Relaxed structures from a DFT study of the Al adatom on Al/Nb-terminated D022 Al3Nb(112)

They can include metastable forms and reference structures, such as a clean host or a free molecule. Learned potentials proposed many of the starting structures, and made any amorphous part.

The clean face (15 Al and 5 Nb atoms), relaxed in r2SCAN with the first 8 atoms held:
20
Lattice="5.0744 0 0 0 5.4228 0 0 0 24" pbc="T T F"
Nb 4.354 0 6.5
Al 1.817 1.356 6.5
Al 4.354 2.711 6.5
Al 1.817 4.067 6.5
Al 0.728 0 8.792
Al 3.265 1.356 8.792
Nb 0.728 2.711 8.792
Al 3.265 4.067 8.792
Nb 2.159 0 11.081
Al 4.696 1.353 11.095
Al 2.151 2.711 11.104
Al 4.696 4.07 11.095
Al 3.574 0 13.373
Al 1.048 1.357 13.408
Nb 3.596 2.711 13.399
Al 1.048 4.066 13.408
Nb 5.019 0 15.599
Al 2.539 1.309 15.681
Al 2.539 4.114 15.681
Al 0.018 2.711 15.86

A slab (60 Al and 20 Nb atoms), relaxed in r2SCAN with the first 32 atoms held:
80
Lattice="10.1489 5.4228 0 0 10.8457 0 0 0 24" pbc="T T F"
Al 1.817 1.356 6.5
Al 4.354 2.711 6.5
Al 1.817 4.067 6.5
Al 6.891 4.067 6.5
Nb 4.354 5.423 6.5
Nb 9.428 5.423 6.5
Al 1.817 6.779 6.5
Al 6.891 6.779 6.5
Al 4.354 8.134 6.5
Al 9.428 8.134 6.5
Al 1.817 9.49 6.5
Al 6.891 9.49 6.5
Nb 4.354 10.846 6.5
Nb 9.428 10.846 6.5
Al 6.891 12.201 6.5
Al 9.428 13.557 6.5
Nb 0.728 2.711 8.792
Al 3.265 4.067 8.792
Al 0.728 5.423 8.792
Al 5.803 5.423 8.792
Al 3.265 6.779 8.792
Al 8.34 6.779 8.792
Nb 0.728 8.134 8.792
Nb 5.803 8.134 8.792
Al 3.265 9.49 8.792
Al 8.34 9.49 8.792
Al 0.728 10.846 8.792
Al 5.803 10.846 8.792
Al 3.265 12.201 8.792
Al 8.34 12.201 8.792
Nb 5.803 13.557 8.792
Al 8.34 14.913 8.792
Al 2.15 2.711 11.105
Al 4.696 4.07 11.095
Nb 2.158 5.423 11.081
Nb 7.233 5.423 11.081
Al 4.696 6.776 11.095
Al 9.77 6.776 11.095
Al 2.15 8.134 11.105
Al 7.224 8.134 11.105
Al 4.696 9.492 11.095
Al 9.77 9.492 11.095
Nb 2.158 10.846 11.081
Nb 7.233 10.846 11.081
Al 4.696 12.199 11.095
Al 9.77 12.199 11.095
Al 7.224 13.557 11.105
Al 9.77 14.915 11.095
Al 1.047 1.356 13.409
Nb 3.595 2.711 13.4
Al 1.047 4.067 13.409
Al 6.121 4.067 13.409
Al 3.573 5.423 13.373
Al 8.647 5.423 13.373
Al 1.047 6.779 13.409
Al 6.121 6.779 13.409
Nb 3.595 8.134 13.4
Nb 8.67 8.134 13.4
Al 1.047 9.489 13.409
Al 6.121 9.489 13.409
Al 3.573 10.846 13.373
Al 8.647 10.846 13.373
Al 6.121 12.202 13.409
Nb 8.67 13.557 13.4
Nb 5.018 5.423 15.598
Nb 10.092 5.423 15.598
Nb 5.018 10.846 15.598
Nb 10.092 10.846 15.598
Al 2.538 4.114 15.681
Al 7.613 4.114 15.681
Al 2.538 6.732 15.681
Al 7.613 6.732 15.681
Al 2.538 9.537 15.681
Al 7.613 9.537 15.681
Al 2.538 12.155 15.681
Al 7.613 12.155 15.681
Al 0.019 2.711 15.859
Al 0.019 8.134 15.859
Al 5.093 8.134 15.859
Al 5.093 13.557 15.859

A slab (61 Al and 20 Nb atoms), relaxed in r2SCAN with the first 32 atoms held:
81
Lattice="10.1489 5.4228 0 0 10.8457 0 0 0 24" pbc="T T F"
Al 1.817 1.356 6.5
Al 4.354 2.711 6.5
Al 1.817 4.067 6.5
Al 6.891 4.067 6.5
Nb 4.354 5.423 6.5
Nb 9.428 5.423 6.5
Al 1.817 6.779 6.5
Al 6.891 6.779 6.5
Al 4.354 8.134 6.5
Al 9.428 8.134 6.5
Al 1.817 9.49 6.5
Al 6.891 9.49 6.5
Nb 4.354 10.846 6.5
Nb 9.428 10.846 6.5
Al 6.891 12.201 6.5
Al 9.428 13.557 6.5
Nb 0.728 2.711 8.792
Al 3.265 4.067 8.792
Al 0.728 5.423 8.792
Al 5.803 5.423 8.792
Al 3.265 6.779 8.792
Al 8.34 6.779 8.792
Nb 0.728 8.134 8.792
Nb 5.803 8.134 8.792
Al 3.265 9.49 8.792
Al 8.34 9.49 8.792
Al 0.728 10.846 8.792
Al 5.803 10.846 8.792
Al 3.265 12.201 8.792
Al 8.34 12.201 8.792
Nb 5.803 13.557 8.792
Al 8.34 14.913 8.792
Al 2.153 2.712 11.121
Al 4.686 4.065 11.09
Nb 2.164 5.419 11.089
Nb 7.229 5.421 11.082
Al 4.693 6.773 11.105
Al 9.772 6.779 11.087
Al 2.159 8.134 11.107
Al 7.217 8.134 11.108
Al 4.693 9.496 11.105
Al 9.772 9.49 11.087
Nb 7.228 10.848 11.082
Nb 2.164 10.85 11.089
Al 4.686 12.204 11.09
Al 9.779 12.2 11.092
Al 7.24 13.557 11.078
Al 9.779 14.915 11.092
Al 6.155 4.129 13.328
Al 6.155 12.14 13.328
Al 1.04 1.359 13.396
Al 1.04 4.064 13.396
Al 3.562 5.423 13.413
Al 8.655 5.432 13.357
Al 1.052 6.779 13.402
Al 6.119 6.791 13.428
Nb 3.595 8.135 13.416
Nb 8.656 8.134 13.388
Al 1.052 9.491 13.403
Al 6.119 9.478 13.428
Al 3.562 10.846 13.413
Al 8.655 10.837 13.357
Nb 8.673 13.557 13.385
Nb 3.62 2.712 13.469
Al 5.674 13.558 15.458
Nb 5.011 5.353 15.64
Nb 10.085 5.428 15.563
Nb 10.085 10.841 15.563
Nb 5.011 10.917 15.641
Al 2.397 1.302 15.717
Al 2.398 4.122 15.718
Al 7.752 4.17 15.723
Al 2.536 6.741 15.712
Al 7.593 6.747 15.693
Al 2.537 9.528 15.713
Al 7.593 9.523 15.693
Al 7.752 12.099 15.724
Al 0.059 8.134 15.843
Al 5.079 8.135 15.875
Al 10.082 8.135 15.883
Al 3.962 2.712 17.202

A slab (61 Al and 20 Nb atoms), relaxed in r2SCAN with the first 32 atoms held:
81
Lattice="10.1489 5.4228 0 0 10.8457 0 0 0 24" pbc="T T F"
Al 1.817 1.356 6.5
Al 4.354 2.711 6.5
Al 1.817 4.067 6.5
Al 6.891 4.067 6.5
Nb 4.354 5.423 6.5
Nb 9.428 5.423 6.5
Al 1.817 6.779 6.5
Al 6.891 6.779 6.5
Al 4.354 8.134 6.5
Al 9.428 8.134 6.5
Al 1.817 9.49 6.5
Al 6.891 9.49 6.5
Nb 4.354 10.846 6.5
Nb 9.428 10.846 6.5
Al 6.891 12.201 6.5
Al 9.428 13.557 6.5
Nb 0.728 2.711 8.792
Al 3.265 4.067 8.792
Al 0.728 5.423 8.792
Al 5.803 5.423 8.792
Al 3.265 6.779 8.792
Al 8.34 6.779 8.792
Nb 0.728 8.134 8.792
Nb 5.803 8.134 8.792
Al 3.265 9.49 8.792
Al 8.34 9.49 8.792
Al 0.728 10.846 8.792
Al 5.803 10.846 8.792
Al 3.265 12.201 8.792
Al 8.34 12.201 8.792
Nb 5.803 13.557 8.792
Al 8.34 14.913 8.792
Al 2.154 2.711 11.105
Al 4.697 4.071 11.092
Nb 2.157 5.423 11.081
Nb 7.231 5.423 11.085
Al 4.697 6.776 11.092
Al 9.773 6.775 11.098
Al 2.154 8.136 11.105
Al 7.227 8.137 11.102
Al 4.697 9.493 11.096
Al 9.767 9.493 11.089
Nb 2.16 10.846 11.085
Nb 7.232 10.846 11.085
Al 4.697 12.2 11.096
Al 9.767 12.2 11.089
Al 7.227 13.556 11.103
Al 9.773 14.917 11.098
Al 1.048 1.358 13.413
Nb 3.597 2.722 13.41
Al 1.032 4.071 13.385
Al 6.139 4.058 13.396
Al 3.586 5.424 13.358
Al 8.646 5.424 13.381
Al 1.032 6.777 13.385
Al 6.139 6.79 13.396
Nb 3.597 8.126 13.411
Nb 8.667 8.133 13.398
Al 1.048 9.49 13.413
Al 6.126 9.496 13.412
Al 3.577 10.847 13.38
Al 8.649 10.847 13.389
Al 6.126 12.197 13.412
Nb 8.668 13.561 13.399
Al 2.483 4.089 15.62
Nb 4.983 5.424 15.602
Nb 10.097 5.425 15.602
Al 2.483 6.761 15.62
Nb 5.026 10.847 15.605
Nb 10.107 10.848 15.609
Al 7.625 4.119 15.71
Al 7.625 6.73 15.711
Al 2.538 9.543 15.687
Al 7.623 9.536 15.696
Al 2.538 12.152 15.687
Al 7.623 12.159 15.696
Al 5.129 8.138 15.849
Al 5.128 13.556 15.849
Al 10.136 8.126 15.882
Al 10.137 13.569 15.882
Al 3.489 5.427 17.736

A slab (61 Al and 20 Nb atoms), relaxed in r2SCAN with the first 32 atoms held:
81
Lattice="10.1489 5.4228 0 0 10.8457 0 0 0 24" pbc="T T F"
Al 1.817 1.356 6.5
Al 4.354 2.711 6.5
Al 1.817 4.067 6.5
Al 6.891 4.067 6.5
Nb 4.354 5.423 6.5
Nb 9.428 5.423 6.5
Al 1.817 6.779 6.5
Al 6.891 6.779 6.5
Al 4.354 8.134 6.5
Al 9.428 8.134 6.5
Al 1.817 9.49 6.5
Al 6.891 9.49 6.5
Nb 4.354 10.846 6.5
Nb 9.428 10.846 6.5
Al 6.891 12.201 6.5
Al 9.428 13.557 6.5
Nb 0.728 2.711 8.792
Al 3.265 4.067 8.792
Al 0.728 5.423 8.792
Al 5.803 5.423 8.792
Al 3.265 6.779 8.792
Al 8.34 6.779 8.792
Nb 0.728 8.134 8.792
Nb 5.803 8.134 8.792
Al 3.265 9.49 8.792
Al 8.34 9.49 8.792
Al 0.728 10.846 8.792
Al 5.803 10.846 8.792
Al 3.265 12.201 8.792
Al 8.34 12.201 8.792
Nb 5.803 13.557 8.792
Al 8.34 14.913 8.792
Al 2.152 2.714 11.103
Al 4.692 4.07 11.089
Nb 2.157 5.423 11.085
Nb 7.231 5.423 11.08
Al 4.692 6.776 11.089
Al 9.771 6.775 11.092
Al 2.152 8.132 11.103
Al 7.228 8.136 11.105
Al 4.698 9.494 11.098
Al 9.771 9.492 11.096
Nb 2.156 10.846 11.085
Nb 7.235 10.846 11.085
Al 4.698 12.198 11.098
Al 9.771 12.2 11.096
Al 7.228 13.556 11.105
Al 9.771 14.917 11.092
Al 1.064 1.366 13.396
Nb 3.593 2.71 13.399
Al 1.051 4.073 13.412
Al 6.106 4.071 13.385
Al 3.573 5.423 13.389
Al 8.659 5.423 13.358
Al 1.051 6.774 13.412
Al 6.106 6.776 13.385
Nb 3.593 8.137 13.398
Nb 8.671 8.126 13.41
Al 1.064 9.48 13.396
Al 6.121 9.489 13.413
Al 3.57 10.846 13.381
Al 8.65 10.846 13.381
Al 6.121 12.203 13.413
Nb 8.671 13.567 13.411
Al 7.556 4.088 15.62
Nb 5.032 5.424 15.609
Nb 10.056 5.423 15.602
Al 7.556 6.759 15.62
Nb 5.021 10.846 15.601
Nb 10.1 10.846 15.606
Al 2.548 4.112 15.696
Al 2.548 6.735 15.696
Al 2.55 9.541 15.711
Al 7.612 9.542 15.687
Al 2.549 12.152 15.711
Al 7.611 12.151 15.687
Al 0.053 2.714 15.849
Al 0.053 8.132 15.849
Al 5.062 8.145 15.882
Al 5.062 13.548 15.882
Al 8.562 5.423 17.735

A slab (61 Al and 20 Nb atoms), relaxed in r2SCAN with the first 32 atoms held:
81
Lattice="10.1489 5.4228 0 0 10.8457 0 0 0 24" pbc="T T F"
Al 1.817 1.356 6.5
Al 4.354 2.711 6.5
Al 1.817 4.067 6.5
Al 6.891 4.067 6.5
Nb 4.354 5.423 6.5
Nb 9.428 5.423 6.5
Al 1.817 6.779 6.5
Al 6.891 6.779 6.5
Al 4.354 8.134 6.5
Al 9.428 8.134 6.5
Al 1.817 9.49 6.5
Al 6.891 9.49 6.5
Nb 4.354 10.846 6.5
Nb 9.428 10.846 6.5
Al 6.891 12.201 6.5
Al 9.428 13.557 6.5
Nb 0.728 2.711 8.792
Al 3.265 4.067 8.792
Al 0.728 5.423 8.792
Al 5.803 5.423 8.792
Al 3.265 6.779 8.792
Al 8.34 6.779 8.792
Nb 0.728 8.134 8.792
Nb 5.803 8.134 8.792
Al 3.265 9.49 8.792
Al 8.34 9.49 8.792
Al 0.728 10.846 8.792
Al 5.803 10.846 8.792
Al 3.265 12.201 8.792
Al 8.34 12.201 8.792
Nb 5.803 13.557 8.792
Al 8.34 14.913 8.792
Al 2.149 2.71 11.101
Al 4.7 4.069 11.091
Nb 2.161 5.423 11.076
Nb 7.233 5.423 11.088
Al 4.7 6.777 11.091
Al 9.77 6.776 11.099
Al 2.149 8.136 11.101
Al 7.227 8.135 11.108
Al 4.697 9.493 11.093
Al 9.769 9.494 11.092
Nb 2.156 10.846 11.082
Nb 7.233 10.846 11.082
Al 4.697 12.199 11.092
Al 9.769 12.198 11.092
Al 7.227 13.556 11.108
Al 9.77 14.916 11.099
Al 1.046 1.358 13.413
Nb 3.598 2.713 13.395
Al 1.042 4.069 13.39
Al 6.128 4.066 13.412
Al 3.609 5.423 13.35
Al 8.646 5.423 13.385
Al 1.042 6.778 13.39
Al 6.128 6.78 13.412
Nb 3.598 8.133 13.395
Nb 8.67 8.137 13.412
Al 1.046 9.488 13.412
Al 6.125 9.492 13.405
Al 3.568 10.846 13.373
Al 8.647 10.846 13.385
Al 6.125 12.2 13.405
Nb 8.67 13.555 13.413
Al 2.572 4.081 15.594
Nb 4.989 5.423 15.634
Nb 10.095 5.423 15.61
Al 2.573 6.765 15.593
Nb 5.013 10.846 15.586
Nb 10.099 10.846 15.616
Al 7.607 4.117 15.699
Al 7.607 6.729 15.699
Al 2.535 9.543 15.687
Al 7.594 9.534 15.698
Al 2.535 12.149 15.687
Al 7.594 12.157 15.698
Al -0.001 8.136 15.898
Al 5.111 8.144 15.859
Al 10.147 8.133 15.898
Al 5.11 13.548 15.86
Al 1.638 5.425 17.675
